Relaxed structures: PbTiO3/NaTa0.25Sb0.75O3 on NaNbO3(001)

Each layer is strained to the substrate's lattice, and an alloy is one ordered cell. In a superlattice, the layers' middles were held while the interfaces relaxed.

Bulk NaTa0.25Sb0.75O3, strained in its (001) plane, started from a⁻a⁻c⁺ tilts (NaTa0.25Sb0.75O3), relaxed in r2SCAN:
{"group": "P-1", "cell": {"a": 5.492, "b": 5.492, "c": 7.68, "alpha": 90.02, "beta": 90.08, "gamma": 90.0}, "sites": [["Na", "2i", 0.0305, 0.5049, 0.2491], ["Na", "2i", 0.4704, 0.0079, 0.7504], ["O", "2i", 0.0138, 0.9243, 0.7491], ["O", "2i", 0.2102, 0.2917, 0.5454], ["O", "2i", 0.217, 0.2843, 0.9613], ["O", "2i", 0.2834, 0.7834, 0.0377], ["O", "2i", 0.2904, 0.7914, 0.4567], ["O", "2i", 0.4792, 0.4139, 0.2504], ["Sb", "1b", 0, 0, 0.5], ["Sb", "1e", 0.5, 0.5, 0], ["Sb", "1h", 0.5, 0.5, 0.5], ["Ta", "1a", 0, 0, 0]]}

Bulk NaTa0.25Sb0.75O3, strained in its (001) plane, started from a⁻a⁻c⁻ tilts (NaTa0.25Sb0.75O3), relaxed in r2SCAN:
{"group": "P-1", "cell": {"a": 5.492, "b": 5.492, "c": 7.68, "alpha": 90.02, "beta": 90.08, "gamma": 90.0}, "sites": [["Na", "2i", 0.0305, 0.5049, 0.2491], ["Na", "2i", 0.4704, 0.0078, 0.7504], ["O", "2i", 0.0138, 0.9243, 0.7492], ["O", "2i", 0.2102, 0.2917, 0.5454], ["O", "2i", 0.217, 0.2843, 0.9612], ["O", "2i", 0.2835, 0.7834, 0.0377], ["O", "2i", 0.2904, 0.7913, 0.4567], ["O", "2i", 0.4792, 0.4139, 0.2504], ["Sb", "1b", 0, 0, 0.5], ["Sb", "1e", 0.5, 0.5, 0], ["Sb", "1h", 0.5, 0.5, 0.5], ["Ta", "1a", 0, 0, 0]]}

A superlattice of the two layers (11 Na, 72 O, 13 Pb, 8 Sb, 3 Ta and 13 Ti atoms), relaxed in r2SCAN:
120
Lattice="5.492 0 0 0 5.492 0 -0.0085 0.0277 47.0251" pbc="T T T"
Ta 5.489 5.433 0.035
Ti 2.705 2.67 0.097
O 3.988 1.278 0.157
O 4.24 4.002 0.163
O 0.378 0.084 1.947
Na 5.458 2.596 1.873
O 2.374 2.816 1.935
Na 2.763 5.324 1.873
O 3.873 1.131 3.517
O 4.362 3.881 3.52
Sb 2.749 2.744 3.855
Sb 5.485 5.493 3.859
O 1.137 1.599 4.183
O 1.605 4.344 4.182
Na 2.715 0.173 5.764
O 3.22 2.639 5.765
Na 0.041 2.917 5.765
O 5.069 5.415 5.764
O 1.187 1.567 7.39
O 1.558 4.31 7.382
Ta 5.489 0.01 7.68
Sb 2.743 2.756 7.68
O 3.927 1.203 7.977
O 4.299 3.946 7.97
O 0.412 0.089 9.607
Na 5.445 2.596 9.597
O 2.269 2.873 9.603
Na 2.769 5.338 9.593
O 3.886 1.169 11.172
O 4.342 3.912 11.187
Sb 5.487 0.016 11.52
Sb 2.741 2.762 11.52
O 1.141 1.611 11.852
O 1.597 4.354 11.868
Na 2.714 0.186 13.446
O 3.213 2.65 13.437
Na 0.038 2.927 13.443
O 5.071 5.434 13.433
O 1.177 1.578 15.061
O 1.557 4.323 15.084
Ta 5.478 0.024 15.357
Sb 2.74 2.763 15.352
O 3.911 1.201 15.64
O 4.3 3.947 15.648
O 0.363 0.134 17.284
Na 5.457 2.623 17.276
O 2.289 2.827 17.273
Na 2.743 5.352 17.263
O 3.844 1.145 18.926
O 4.336 3.915 18.882
Sb 5.48 0.023 19.202
Sb 2.729 2.77 19.192
O 1.614 4.395 19.379
O 1.096 1.658 19.517
O 3.035 2.752 21.131
O 5.249 5.413 21.142
Pb 2.74 0.123 21.326
Na -0.001 2.885 21.351
O 1.307 1.414 23.014
Ti 0.003 0.121 23.144
Ti 2.77 2.877 23.134
O 1.388 4.136 23.055
O 4.037 1.302 23.235
O 4.148 4.075 23.257
Pb 2.779 0.195 25.143
O 2.631 2.696 25.116
Pb 0.038 2.94 25.095
O 0.083 5.468 25.114
Ti 0.018 0.115 27.11
O 4.144 1.394 27.07
Ti 2.742 2.862 27.106
O 1.279 4.028 27.143
O 4.065 4.15 27.067
O 1.44 1.287 27.159
Pb 2.765 0.132 29.101
O 2.762 2.731 29.099
Pb -0.002 2.878 29.095
O 5.45 5.471 29.099
Ti 5.484 0.028 31.083
O 3.988 1.279 31.084
O 1.242 1.524 31.083
Ti 2.738 2.774 31.083
O 4.233 4.025 31.084
O 1.487 4.27 31.083
Pb 2.737 0.028 33.076
O 5.484 0.028 33.076
O 2.737 2.774 33.076
Pb 5.484 2.774 33.076
Ti 5.484 0.028 35.069
O 1.487 1.279 35.069
O 4.233 1.524 35.068
Ti 2.738 2.774 35.069
O 1.242 4.025 35.069
O 3.988 4.27 35.068
Pb 2.738 0.028 37.061
O 5.483 0.028 37.061
O 2.738 2.774 37.061
Pb 5.483 2.774 37.061
O 1.24 1.559 39.023
O 1.483 4.31 39.019
Ti 0 5.456 39.027
O 4.025 1.352 39.076
Ti 2.729 2.706 39.069
O 4.201 4.103 39.074
O 0.067 0.099 41.041
Pb 0.002 2.624 41.027
O 2.664 2.859 41.025
Pb 2.727 5.354 41.027
O 4.172 1.5 42.956
O 4.062 4.248 42.952
Ti 5.47 5.446 42.983
O 1.371 1.44 43.099
Ti 2.748 2.692 43.083
O 1.355 4.193 43.1
O 5.338 0.084 45.037
Pb 5.472 2.663 44.972
O 2.889 2.845 45.001
Pb 2.722 5.382 44.975
O 1.231 1.57 46.832
O 1.524 4.299 46.841
